Relaxed crystal structures

Re2H (P-3m1), relaxed in r2SCAN:
{"group": "P-3m1", "cell": {"a": 2.836, "c": 4.459}, "sites": [["Re", "2d", "1/3", "2/3", 0.2627], ["H", "1a", 0, 0, 0]]}

W2Re (P-3m1), relaxed in r2SCAN:
{"group": "P-3m1", "cell": {"a": 4.437, "c": 2.733}, "sites": [["W", "2d", "1/3", "2/3", 0.3346], ["Re", "1a", 0, 0, 0]]}

W2Mo (P-3m1), relaxed in r2SCAN:
{"group": "P-3m1", "cell": {"a": 4.473, "c": 2.74}, "sites": [["W", "2d", "1/3", "2/3", 0.3311], ["Mo", "1a", 0, 0, 0]]}

TaW2 (P-3m1), relaxed in r2SCAN:
{"group": "P-3m1", "cell": {"a": 4.524, "c": 2.786}, "sites": [["W", "2d", "1/3", "2/3", 0.3412], ["Ta", "1a", 0, 0, 0]]}
